Relaxed structures: amorphous SiO2/HfO2 with an oxide layer of 75% B and 25% Ta

Each slab has the added oxide between SiO2 below and HfO2 above. Learned potentials melted, quenched and relaxed it. DFT then relaxed only its middle, for up to 12 steps.

A slab (B6Hf24O110Si24Ta2), relaxed in r2SCAN:
166
Lattice="10.5 0 0 0 10.5 0 0 0 29" pbc="T T F"
O 9.397 2.346 5.229
O 8.346 4.826 5.236
O 0.727 4.237 5.262
Si 9.644 3.925 5.63
O 1.41 1.772 5.698
O 10.32 10.194 5.719
O 6.551 6.678 5.842
O 3.377 3.662 5.906
Si 10.37 1.303 6.014
Si 1.814 3.294 6.109
O 2.364 9.515 6.223
Si 7.235 5.285 6.352
O 4.699 8.564 6.447
O 6.019 4.172 6.497
Si 0.819 9.331 6.674
O 4.219 6.012 6.767
Si 5.361 7.169 6.834
Si 4.443 4.417 6.89
O 0.429 7.787 7.003
O 9.6 4.135 7.217
Si 3.451 9.07 7.351
O 9.992 1.498 7.596
O 1.483 3.366 7.706
O 7.773 5.666 7.861
O 2.749 7.837 8.189
O 0.869 9.965 8.174
Si 0.24 4.218 8.336
O 4.112 3.984 8.414
O 0.948 5.666 8.447
Si 1.226 7.245 8.351
O 5.928 7.349 8.362
O 4.053 10.207 8.354
Si 10.428 0.563 8.849
Si 7.246 6.685 9.027
O 9.06 10.303 9.364
O 8.367 7.753 9.609
O 6.34 0.105 9.747
Si 4.726 0.382 9.688
O 9.982 3.748 9.653
O 0.515 7.785 9.676
O 4.486 1.985 9.906
Si 3.691 3.422 9.864
O 0.769 1.009 10.141
O 8.183 1.952 10.23
Si 7.852 0.378 10.285
O 2.142 3.102 10.274
O 6.808 5.813 10.319
Si 9.712 7.475 10.559
Si 9.146 3.07 10.858
O 3.97 4.655 10.9
O 3.969 10.202 10.938
O 9.351 5.961 11.025
Si 1.258 2.114 11.215
Si 7.867 5.472 11.488
O 8.061 3.901 11.69
O 8.054 10.353 11.818
O 10.347 2.633 11.854
O 2.035 6.495 11.91
O 10.24 8.097 11.975
Si 3.2 5.37 12.163
O 4.701 8.094 12.25
Si 3.699 9.35 12.255
O 2.12 1.702 12.533
O 2.154 8.999 12.469
Si 1.183 7.703 12.674
O 7.387 6.085 12.879
O 2.426 4.232 12.987
B 7.963 0.242 13.126
O 4.392 5.944 13.092
B 4.842 7.213 13.306
O 6.83 0.987 13.496
O 4.136 10.21 13.587
Si 2.477 2.808 13.711
O 8.885 10.418 14.043
O 4.037 2.48 14.154
O 9.484 4.897 14.207
O 0.923 7.404 14.238
Ta 5.162 1.003 14.347
Si 8.11 5.805 14.31
O 5.287 7.61 14.526
O 8.469 7.253 14.892
O 1.486 2.883 14.956
B 9.627 10.364 15.196
O 6.935 5.095 15.26
O 10.315 0.969 15.636
Hf 10.414 3.913 15.719
O 3.9 5.117 15.695
Hf 10.204 7.353 15.818
O 9.789 9.249 15.946
O 5.366 0.566 16.081
O 8.692 3.067 16.149
Hf 5.101 6.573 16.205
O 1.546 5.331 16.311
O 1.915 0.067 16.506
B 2.883 4.981 16.547
B 0.751 0.752 16.629
O 9.269 5.532 16.66
Ta 7.693 4.42 16.977
O 6.472 6.024 17.537
O 3.926 7.393 17.557
O 6.596 2.865 17.724
O 0.585 1.299 17.909
O 3.118 4.684 17.891
O 0.39 7.268 17.856
O 0.141 3.886 17.978
Hf 5.637 0.936 18.081
O 3.782 2.013 18.103
O 7.392 0.15 18.307
O 7.593 8.325 18.335
Hf 2.518 0.42 18.405
Hf 1.309 5.464 18.477
B 8.139 9.561 18.6
O 4.352 9.924 18.696
O 8.037 4.738 18.936
O 9.388 9.665 19.154
Hf 7.235 6.7 19.333
Hf 3.717 8.076 19.422
O 1.931 9.297 19.423
Hf 0.29 2.611 19.511
Hf 3.719 3.366 19.631
Hf 0.153 8.264 19.605
Hf 7.065 3.16 19.727
O 1.775 4.114 19.934
O 5.404 4.335 19.875
O 5.545 1.719 20.019
O 8.922 2.13 20.031
O 2.016 6.826 19.956
O 2.02 1.578 20.056
O 9.137 6.898 20.11
O 5.407 7.129 20.069
O 0.223 2.9 21.714
O 3.729 2.896 21.711
O 7.229 2.898 21.712
O 3.728 8.148 21.723
O 0.221 8.152 21.726
O 7.23 8.15 21.725
O 0.23 0.372 21.912
O 3.73 0.369 21.909
O 7.231 0.37 21.912
O 0.231 5.625 21.919
O 3.731 5.623 21.915
O 7.232 5.623 21.917
Hf 1.98 1.486 22.195
Hf 5.482 1.484 22.195
Hf 8.98 1.488 22.197
Hf 1.981 6.738 22.209
Hf 5.483 6.737 22.208
Hf 8.98 6.741 22.212
Hf 0.231 4.149 23.301
Hf 3.731 4.147 23.297
Hf 7.232 4.147 23.3
Hf 0.229 9.405 23.307
Hf 3.731 9.403 23.304
Hf 7.231 9.402 23.306
O 5.479 0.05 23.727
O 1.982 0.05 23.726
O 8.981 0.052 23.729
O 1.98 2.855 23.665
O 5.481 2.854 23.667
O 8.979 2.855 23.672
O 1.984 5.295 23.732
O 5.481 5.294 23.73
O 8.982 5.296 23.733
O 1.978 8.108 23.679
O 5.48 8.107 23.68
O 8.978 8.109 23.687

A slab (B6Hf24O110Si24Ta2), relaxed in r2SCAN:
166
Lattice="10.5 0 0 0 10.5 0 0 0 29" pbc="T T F"
O 6.332 1.3 5.24
O 9.19 0.723 5.26
O 3.861 0.31 5.403
O 1.359 10.039 5.486
O 3.289 8.157 5.667
O 3.444 5.372 5.819
Si 7.74 1.018 6.014
Si 2.856 9.693 6.049
Si 10.483 0.13 6.131
Si 4.929 1.329 6.093
O 4.402 2.863 6.173
Si 3.821 6.833 6.446
O 5.456 6.79 6.463
O 7.414 4.981 6.733
O 1.947 3.514 6.819
Si 3.469 4.04 6.769
O 8.003 7.577 6.829
O 7.447 10.14 6.796
O 0.426 1.409 7.002
O 7.867 2.301 7.001
O 9.841 3.925 6.967
O 9.927 9.384 7.005
Si 6.879 6.454 7.157
Si 0.567 2.962 7.393
Si 8.284 3.799 7.428
Si 8.409 9.022 7.434
O 5.157 0.792 7.627
O 3.045 9.826 7.679
O 3.082 6.84 7.924
O 3.98 4.497 8.274
O 5.314 8.679 8.447
Si 4.472 10.071 8.453
O 6.716 6.516 8.777
O 0.556 2.949 9.011
O 8.104 3.951 9.02
O 8.279 9.181 9.026
Si 3.345 5.77 9.078
Si 5.655 7.49 9.528
O 10.23 7.338 9.585
O 1.897 5.536 9.718
Si 9.575 3.478 9.84
O 4.446 6.497 10.04
O 4.218 10.447 9.999
Si 9.426 8.656 10.147
Si 0.523 6.115 10.365
O 10.038 4.855 10.559
O 10.419 9.808 10.72
O 8.979 2.331 10.818
O 6.058 8.289 10.887
O 7.39 0.214 11.16
O 2.086 0.398 11.437
O 8.538 8.297 11.447
Si 3.51 10.191 11.419
Si 7.755 1.704 11.724
O 0.982 6.795 11.737
O 3.309 8.525 11.686
Si 7.223 9.199 11.715
O 6.422 2.644 11.777
Si 0.735 10.263 12.079
Si 2.05 7.706 12.508
O 4.444 0.141 12.632
O 1.636 4.179 12.842
O 0.112 0.844 13.049
Hf 5.094 7.821 13.028
O 1.164 8.966 12.984
O 4.467 4.098 13.071
Si 5.782 3.101 13.219
O 6.22 6.267 13.209
O 6.64 9.083 13.176
O 8.219 1.538 13.264
O 2.989 6.677 13.334
O 9.978 3.416 13.472
B 0.539 4.216 13.69
B 4.412 0.774 13.908
Si 9.675 1.872 13.907
O 5.271 1.826 14.061
O 6.893 3.901 14.055
Ta 2.994 4.7 14.09
Si 7.001 5.487 14.417
O 8.536 5.931 14.593
O 0.761 5.029 14.781
O 4.593 8.143 14.786
O 3.604 0.343 14.863
O 2.892 3.138 15.132
O 9.861 1.76 15.476
O 6.249 5.751 15.807
O 3.59 5.404 15.899
O 1.459 9.418 15.936
Hf 9.77 5.839 16.105
Hf 5.038 7.183 16.428
O 0.309 7.436 16.352
Hf 2.921 0.013 16.702
B 1.019 8.483 16.783
Ta 3.395 3.684 16.972
O 6.617 8.253 17.099
O 9.623 4.263 17.233
O 4.114 9.018 17.232
O 3.927 1.811 17.278
Hf 10.063 2.349 17.402
O 1.224 1.04 17.601
O 1.756 3.801 17.738
O 8.448 6.828 17.688
B 7.784 8.05 17.693
O 8.37 1.586 17.997
O 1.396 8.637 18.162
O 4.464 6.767 18.305
O 8.354 9.124 18.436
O 4.587 3.858 18.451
O 1.335 6.341 18.771
B 1.817 7.56 18.988
O 5.849 10.485 19.117
O 3.258 0.023 19.175
Hf 4.625 8.803 19.171
Hf 4.558 1.717 19.312
B 9.386 9.01 19.386
Hf 7.69 0.712 19.529
O 0.113 2.446 19.529
Hf 1.308 0.763 19.579
Hf 8.356 5.991 19.64
Hf 1.231 4.517 19.682
O 6.709 4.992 19.756
Hf 4.812 5.513 19.779
O 9.857 10.244 19.77
O 2.802 7.937 19.94
O 6.417 2.239 20.027
O 2.738 2.322 20.033
O 6.167 7.751 20.048
O 9.625 7.83 19.987
O 9.812 4.9 20.126
O 2.995 4.929 20.346
O 1.124 1.205 21.648
O 4.62 1.206 21.65
O 8.123 1.205 21.649
O 1.124 6.456 21.652
O 4.621 6.455 21.653
O 8.12 6.457 21.653
O 1.121 3.727 21.841
O 4.622 3.728 21.846
O 8.122 3.728 21.844
O 1.121 8.977 21.844
O 4.625 8.98 21.842
O 8.121 8.977 21.847
Hf 2.871 2.609 22.134
Hf 6.371 2.61 22.134
Hf 9.871 2.609 22.133
Hf 2.873 7.86 22.137
Hf 6.37 7.858 22.139
Hf 9.871 7.859 22.138
Hf 1.122 5.193 23.232
Hf 4.621 5.193 23.235
Hf 8.122 5.193 23.233
Hf 1.122 10.444 23.23
Hf 4.623 10.444 23.231
Hf 8.122 10.443 23.232
O 2.87 1.233 23.606
O 6.372 1.228 23.601
O 9.871 1.229 23.602
O 2.871 6.484 23.609
O 6.369 6.479 23.609
O 9.872 6.48 23.607
O 2.869 4.042 23.66
O 6.373 4.038 23.663
O 9.872 4.04 23.661
O 2.873 9.294 23.659
O 6.371 9.287 23.668
O 9.872 9.29 23.664

A slab (B6Hf24O110Si24Ta2), relaxed in r2SCAN:
166
Lattice="10.5 0 0 0 10.5 0 0 0 29" pbc="T T F"
O 3.067 4.83 5.295
O 5.625 4.54 5.415
O 4.667 7.1 5.363
O 2.52 8.545 5.49
O 5.421 1.825 5.675
O 1.335 2.779 5.704
O 0.708 10.421 5.747
Si 4.436 5.567 5.809
O 0.04 7.7 5.824
O 4.965 9.688 5.807
O 9.241 5.176 5.935
Si 4.02 8.399 6.099
O 3.071 0.876 6.196
O 7.597 3.036 6.174
Si 1.106 8.886 6.207
Si 1.522 1.25 6.31
Si 5.995 3.208 6.279
Si 2.011 4.146 6.337
Si 4.64 0.647 6.441
Si 10.241 6.297 6.602
O 1.077 5.396 6.791
Si 8.636 4.002 6.904
O 4.352 5.691 7.429
O 9.753 3.099 7.645
O 2.792 3.655 7.69
O 3.855 8.33 7.729
O 5.402 3.393 7.804
O 1.316 8.785 7.834
O 1.115 1.322 7.855
O 5.012 0.699 8.025
O 9.558 6.74 8.022
O 7.817 4.798 8.061
Si 4.153 4.334 8.289
Si 10.461 2.067 8.663
Si 2.661 8.774 8.751
Si 8.626 5.834 8.99
O 9.406 1.042 9.428
O 3.016 10.214 9.392
Si 4.369 0.609 9.494
O 0.77 2.839 9.825
O 4.115 4.781 9.812
O 7.627 6.735 9.889
O 9.588 5.005 9.985
O 2.494 7.743 9.977
O 3.928 2.052 10.115
O 5.381 10.451 10.601
Si 9.383 0.537 10.978
O 9.25 9.45 11.272
Si 0.732 2.552 11.41
Si 4.399 5.153 11.352
Si 7.228 6.512 11.451
Si 9.645 4.955 11.607
O 5.721 6.028 11.556
Si 2.853 7.69 11.557
O 0.28 1.014 11.655
Si 3.68 2.391 11.704
O 8.154 1.201 11.843
O 3.238 6.143 11.9
O 4.004 8.742 11.927
O 2.167 2.832 12.038
O 10.099 3.485 12.051
O 4.534 3.719 12.11
O 8.159 5.358 12.087
O 0.217 6.061 12.063
Si 4.778 10.138 12.103
O 7.426 7.899 12.269
O 3.957 1.005 12.49
O 1.623 8.143 12.491
Si 8.668 8.847 12.668
B 7.861 0.912 13.142
Si 0.565 7.157 13.187
O 5.766 9.943 13.336
O 9.74 8.03 13.534
O 8.218 10.128 13.666
O 7.283 1.845 13.928
O 9.766 4.691 14.38
O 1.179 6.512 14.527
O 7.569 5.569 14.773
O 3.425 3.031 14.989
B 6.539 2.109 15.062
B 8.86 5.4 15.065
Hf 6.365 9.6 15.168
O 1.097 3.255 15.294
O 6.997 7.769 15.274
B 2.251 2.505 15.437
O 6.153 3.343 15.381
B 6.754 6.452 15.415
Ta 0.761 5.052 15.705
O 4.555 8.996 15.669
O 6.184 1.047 15.896
O 2.19 1.372 16.162
Hf 4.526 4.098 16.187
O 5.735 5.945 16.212
O 9.475 5.965 16.212
O 2.625 5.348 16.313
B 4.193 8.849 16.923
O 4.576 2.442 17.629
O 6.925 9.886 17.567
O 4.061 7.683 17.663
O 0.62 4.764 17.793
O 4.042 10.014 17.751
O 7.629 2.056 17.931
Hf 2.375 0.788 18.021
O 0.704 7.293 17.991
O 7.708 7.41 17.966
O 0.867 10.131 17.963
Ta 6.115 1.115 18.083
O 7.683 4.887 18.134
O 4.31 5.002 18.098
Hf 2.407 6.242 18.252
Hf 6.097 6.222 18.337
Hf 9.374 6.263 18.297
O 2.336 2.512 19.136
Hf 7.701 8.989 19.367
O 9.597 2.5 19.538
Hf 7.821 3.428 19.5
Hf 0.638 3.623 19.535
Hf 4.262 3.557 19.508
Hf 0.57 8.892 19.463
Hf 4.145 8.883 19.584
O 5.942 2.41 19.721
O 2.5 7.739 19.698
O 9.397 7.719 19.698
O 5.864 7.758 19.663
O 5.933 10.375 19.81
O 2.429 5.002 19.894
O 9.525 5.024 19.947
O 9.354 10.145 19.921
O 2.606 10.34 19.949
O 5.895 4.974 19.981
O 0.702 3.87 21.59
O 4.199 3.868 21.591
O 7.699 3.869 21.59
O 0.7 9.12 21.588
O 4.199 9.118 21.589
O 7.7 9.119 21.587
O 0.702 1.147 21.783
O 4.201 1.146 21.784
O 7.7 1.146 21.782
O 0.701 6.397 21.784
O 4.2 6.395 21.786
O 7.702 6.396 21.782
Hf 2.45 0.033 22.073
Hf 5.95 0.033 22.072
Hf 9.451 0.034 22.071
Hf 2.45 5.282 22.075
Hf 5.95 5.282 22.075
Hf 9.451 5.283 22.074
Hf 0.701 2.618 23.172
Hf 4.201 2.618 23.174
Hf 7.701 2.618 23.173
Hf 0.701 7.87 23.173
Hf 4.202 7.869 23.174
Hf 7.701 7.869 23.17
O 2.448 3.913 23.55
O 5.95 3.914 23.549
O 9.45 3.912 23.546
O 2.448 9.164 23.547
O 5.951 9.164 23.546
O 9.449 9.163 23.544
O 2.452 1.471 23.597
O 5.951 1.473 23.597
O 9.45 1.471 23.596
O 2.451 6.722 23.599
O 5.952 6.724 23.596
O 9.451 6.722 23.598

A slab (B6Hf24O110Si24Ta2), relaxed in r2SCAN:
166
Lattice="10.5 0 0 0 10.5 0 0 0 29" pbc="T T F"
O 4.816 9.271 5.309
O 5.303 1.534 5.435
O 2.946 6.941 5.532
O 7.318 10.379 5.52
O 1.127 8.597 5.623
O 5.71 4.229 5.736
Si 5.718 0.02 5.883
O 1.994 0.681 5.952
O 5.503 6.865 6.017
Si 4.252 7.87 6.025
O 0.053 6.23 6.099
O 7.854 5.862 6.235
Si 1.434 7.113 6.218
O 9.991 10.393 6.226
Si 5.011 2.874 6.317
O 3.381 3.003 6.283
O 0.699 2.908 6.393
Si 8.499 0.38 6.532
O 8.59 2.023 6.51
Si 6.28 5.552 6.524
Si 1.025 9.971 6.452
Si 2.096 2.129 6.709
Si 9.253 5.872 7.067
Si 9.8 2.844 7.24
O 5.594 0.103 7.506
O 3.852 8.416 7.492
O 9.397 4.352 7.606
O 1.685 7.072 7.838
O 5.571 2.79 7.862
O 1.512 9.627 7.982
O 8.112 10.235 7.975
O 6.005 5.307 8.125
O 2.183 1.842 8.313
O 9.069 6.907 8.331
Si 2.499 8.381 8.373
O 10.091 1.973 8.576
Si 6.66 10.375 8.688
Si 5.738 3.947 9.001
Si 0.981 1.698 9.418
O 6.806 1.079 9.838
O 4.345 4.07 9.832
O 5.935 9.411 9.814
Si 9.327 7.299 9.877
O 2.557 8.567 9.971
O 6.957 3.784 10.054
O 10.437 8.444 10.093
O 0.995 0.313 10.264
O 7.904 7.848 10.412
O 1.172 2.837 10.54
Si 1.217 9.26 10.645
O 9.693 6.076 10.887
Si 6.231 0.065 10.995
Si 4.223 4.498 11.391
O 4.478 6.078 11.486
O 4.93 0.621 11.744
Si 6.97 3.738 11.674
Si 7.491 8.324 11.895
O 7.439 9.956 11.933
Si 1.814 2.906 12.021
O 2.797 4.206 12.066
O 2.829 1.637 12.223
O 5.416 3.692 12.169
O 7.648 5.082 12.245
O 7.778 2.464 12.286
O 5.972 8.034 12.321
O 1.371 9.106 12.257
Si 9.029 5.926 12.374
B 4.052 1.194 12.638
Si 4.723 7.104 12.695
O 3.423 8.036 12.825
O 8.485 7.441 12.891
O 0.641 3.045 13.092
B 2.24 8.605 13.185
O 10.072 5.238 13.344
Si 8.163 2.2 13.835
B 10.452 3.98 13.944
O 4.403 1.181 13.952
O 5.177 6.358 14.055
O 8.606 0.702 14.186
O 9.238 3.276 14.511
O 1.939 8.686 14.523
O 6.913 2.652 14.806
B 4.051 1.753 15.138
O 0.833 4.327 15.09
O 3.525 3.052 15.198
O 7.667 5.433 15.418
Hf 6.432 6.962 15.433
O 3.19 6.108 15.791
Ta 2.442 4.414 15.899
O 4.792 8.518 15.858
O 7.124 8.954 15.875
Hf 8.927 0.011 15.994
Hf 2.729 8.018 16.146
O 0.327 0.495 16.154
Ta 7.724 3.739 16.178
O 4.21 1.057 16.274
B 5.86 9.118 16.518
O 8.18 1.553 16.954
O 1.05 7.174 16.985
O 6.061 6.653 17.315
O 6.371 3.922 17.448
O 9.2 4.022 17.395
O 2.137 4.156 17.693
O 2.545 9.404 17.774
O 5.747 9.547 17.785
O 9.517 9.852 17.943
Hf 1.011 0.439 18.006
B 0.329 7.122 18.104
Hf 4.424 0.531 18.183
O 9.501 6.726 18.294
O 2.636 1.62 18.525
O 5.787 1.732 18.817
Hf 8.666 1.522 18.95
O 0.108 2.045 18.88
Hf 9.18 4.849 19.122
Hf 6.015 7.11 19.212
O 0.773 7.696 19.289
Hf 5.943 3.555 19.392
O 4.02 7.355 19.368
Hf 2.115 3.337 19.484
Hf 9.321 8.776 19.614
O 7.964 3.164 19.719
O 7.525 8.123 19.718
Hf 2.589 8.58 19.749
O 4.009 4.104 19.802
O 7.187 5.441 19.758
O 8.004 0.007 19.931
O 0.55 4.705 19.877
O 0.678 10.093 19.919
O 3.89 10.149 19.946
O 2.32 1.491 21.503
O 5.815 1.487 21.504
O 9.32 1.486 21.509
O 2.322 6.74 21.51
O 5.817 6.737 21.513
O 9.317 6.736 21.513
O 2.314 4.214 21.705
O 5.816 4.213 21.704
O 9.32 4.21 21.704
O 2.316 9.465 21.708
O 5.818 9.459 21.703
O 9.317 9.461 21.7
Hf 0.566 0.077 21.989
Hf 4.068 0.074 21.991
Hf 7.567 0.075 21.99
Hf 0.567 5.325 21.997
Hf 4.066 5.327 21.998
Hf 7.569 5.326 21.995
Hf 2.317 2.737 23.09
Hf 5.815 2.739 23.088
Hf 9.318 2.74 23.091
Hf 2.317 7.99 23.094
Hf 5.818 7.988 23.095
Hf 9.318 7.993 23.092
O 0.575 1.444 23.463
O 4.069 1.444 23.462
O 7.56 1.447 23.46
O 0.565 3.884 23.523
O 4.063 3.884 23.518
O 7.569 3.886 23.515
O 0.573 6.697 23.466
O 4.067 6.694 23.472
O 7.569 6.696 23.468
O 0.563 9.137 23.517
O 4.068 9.134 23.516
O 7.568 9.138 23.516

A slab (B6Hf24O110Si24Ta2), relaxed in r2SCAN:
166
Lattice="10.5 0 0 0 10.5 0 0 0 29" pbc="T T F"
O 3.835 1.949 5.377
O 5.42 7.312 5.376
O 7.179 9.641 5.537
O 4.566 9.791 5.459
O 4.214 4.76 5.624
O 2.009 0.063 5.81
O 2.869 7.014 5.915
O 0.617 8.298 5.867
Si 5.799 8.831 5.942
O 9.753 10.49 5.869
Si 3.579 0.453 6.02
O 0.619 5.64 6.003
Si 4.319 6.324 6.119
O 7.817 1.751 6.226
Si 3.627 3.347 6.223
Si 8.202 0.136 6.349
O 2.006 3.444 6.401
Si 0.658 9.84 6.365
O 9.778 3.491 6.511
Si 1.352 7.005 6.463
Si 0.667 4.243 6.833
Si 8.435 2.931 7.211
O 5.976 8.555 7.535
O 3.978 0.544 7.598
O 4.425 3.103 7.619
O 7.401 4.099 7.734
O 4.625 6.351 7.722
O 8.092 10.269 7.944
O 0.725 9.852 7.974
O 1.272 7.04 8.097
O 0.771 4.534 8.432
Si 4.677 1.736 8.457
Si 5.634 7.336 8.548
O 8.822 2.155 8.578
O 6.238 1.427 8.781
Si 0.786 8.42 8.867
Si 7.788 0.97 8.992
O 6.863 6.361 8.998
Si 7.547 4.943 9.166
O 9.937 7.883 9.618
O 3.928 1.803 9.879
O 8.954 5.382 9.874
O 4.892 7.865 9.9
Si 1.256 4.362 9.961
O 1.902 8.709 9.963
O 6.763 4.039 10.227
O 2.853 4.146 10.169
O 8.127 0.613 10.511
Si 9.928 6.514 10.537
O 0.868 5.773 10.634
O 0.513 3.084 10.679
O 1.245 0.513 11.02
Si 3.579 2.931 10.982
Si 1.961 9.593 11.302
Si 4.468 8.199 11.434
O 3.56 9.561 11.599
Si 1.071 1.965 11.72
O 4.88 3.318 11.804
Si 6.419 3.734 11.761
Si 7.66 0.965 12.02
O 2.57 2.396 12.117
O 9.718 6.989 12.082
O 7.402 2.545 12.247
O 3.63 7.045 12.228
O 6.317 0.122 12.27
O 5.813 8.331 12.318
O 1.075 8.903 12.464
O 6.468 5.037 12.73
O 8.786 0.393 13.037
B 6.25 9.442 12.966
O 0.167 1.823 13.051
Si 0.291 7.644 13.133
B 9.934 0.807 13.643
O 1.464 6.637 13.654
Si 3.072 6.934 13.764
O 6.659 9.339 14.249
O 9.943 8.189 14.38
Ta 5.838 5.142 14.521
O 3.76 5.596 14.454
O 10.371 0.344 14.845
O 1.67 3.502 14.832
O 3.419 8.102 14.818
O 6.026 1.022 14.96
O 5.272 3.515 14.986
B 6.856 10.484 15.024
O 7.565 4.951 15.239
O 5.86 6.846 15.706
O 7.991 0.029 15.772
Hf 0.701 2.175 15.846
Ta 9.267 9.138 15.867
O 3.28 0.783 15.958
O 9.416 2.87 16.002
Hf 2.48 4.752 16.098
O 8.063 7.715 16.246
Hf 4.94 1.904 16.339
B 7.045 6.854 16.444
Hf 4.153 8.109 16.718
B 2.479 0.091 16.8
O 1.147 6.024 16.809
Hf 8.231 4.07 16.898
O 3.726 3.425 17.006
O 5.478 9.546 17.076
O 1.306 0.702 17.209
O 10.457 9.104 17.23
O 6.712 2.833 17.317
O 1.35 3.303 17.443
O 3.674 6.174 17.376
O 2.681 9.377 17.398
O 7.114 5.996 17.526
O 7.949 9.75 18.171
O 9.499 4.925 18.263
O 4.604 1.563 18.466
Hf 0.734 6.04 18.709
Hf 2.778 2.806 18.778
B 8.372 0.27 18.927
O 4.746 7.916 18.889
Hf 0.797 9.962 18.91
Hf 6.098 9.46 18.966
O 9.665 0.574 19.151
Hf 6 2.872 19.217
Hf 8.222 6.264 19.227
O 9.842 7.366 19.182
O 4.49 4.159 19.389
Hf 3.889 6.192 19.362
O 2.126 7.445 19.531
O 7.235 0.931 19.574
O 2.023 0.959 19.602
O 2.075 4.641 19.581
O 7.31 4.38 19.655
O 7.155 7.885 19.694
O 0.608 2.628 21.27
O 5.854 2.644 21.268
O 0.612 6.131 21.271
O 5.857 6.134 21.269
O 0.605 9.637 21.264
O 5.855 9.631 21.261
O 3.132 2.638 21.468
O 8.382 2.637 21.463
O 3.135 6.135 21.464
O 8.387 6.132 21.458
O 3.132 9.636 21.456
O 8.379 9.633 21.468
Hf 7.27 0.886 21.75
Hf 2.019 7.886 21.748
Hf 7.268 7.881 21.75
Hf 2.017 0.885 21.75
Hf 2.019 4.386 21.756
Hf 7.266 4.386 21.753
Hf 4.603 9.635 22.845
Hf 9.855 9.632 22.849
Hf 4.603 2.637 22.854
Hf 9.853 2.633 22.852
Hf 4.604 6.136 22.854
Hf 9.852 6.131 22.851
O 0.646 0.881 23.224
O 5.896 0.887 23.217
O 0.646 4.381 23.226
O 5.897 4.388 23.228
O 0.647 7.888 23.218
O 5.897 7.886 23.221
O 3.456 0.884 23.276
O 8.706 0.886 23.277
O 3.455 4.389 23.285
O 8.705 4.386 23.28
O 3.456 7.889 23.275
O 8.706 7.878 23.277
